Relaxed crystal structures

CeCoB4 (Cmmm), relaxed in PBE:
{"group": "Cmmm", "cell": {"a": 7.349, "b": 9.411, "c": 3.442}, "sites": [["Ce", "4i", 0, 0.3003, 0], ["Co", "4g", 0.1782, 0, 0], ["B", "4h", 0.3672, 0, 0.5], ["B", "4j", 0, 0.0899, 0.5], ["B", "8q", 0.222, 0.153, 0.5]]}

CeB8 (R-3m), relaxed in PBE:
{"group": "R-3m", "cell": {"a": 5.406, "c": 8.752}, "sites": [["Ce", "3a", 0, 0, 0], ["B", "6c", 0, 0, 0.2969], ["B", "18h", 0.1514, -0.1514, 0.4344]]}

Ce3B14 (Cmmm), relaxed in PBE:
{"group": "Cmmm", "cell": {"a": 4.011, "b": 21.882, "c": 4.088}, "sites": [["Ce", "2a", 0, 0, 0], ["Ce", "4i", 0, 0.1777, 0], ["B", "4j", 0.5, 0.0372, 0.5], ["B", "4j", 0.5, 0.1539, 0.5], ["B", "4j", 0.5, 0.2308, 0.5], ["B", "8q", 0.1996, 0.0948, 0.5], ["B", "8n", 0.5, 0.0937, 0.1984]]}

CeB5 (P4/mmm), relaxed in PBE:
{"group": "P4/mmm", "cell": {"a": 5.803, "c": 3.948}, "sites": [["Ce", "2f", 0, 0.5, 0], ["B", "2g", 0, 0, 0.2001], ["B", "4k", 0.1543, 0.1543, 0.5], ["B", "4k", 0.3535, 0.3535, 0.5]]}
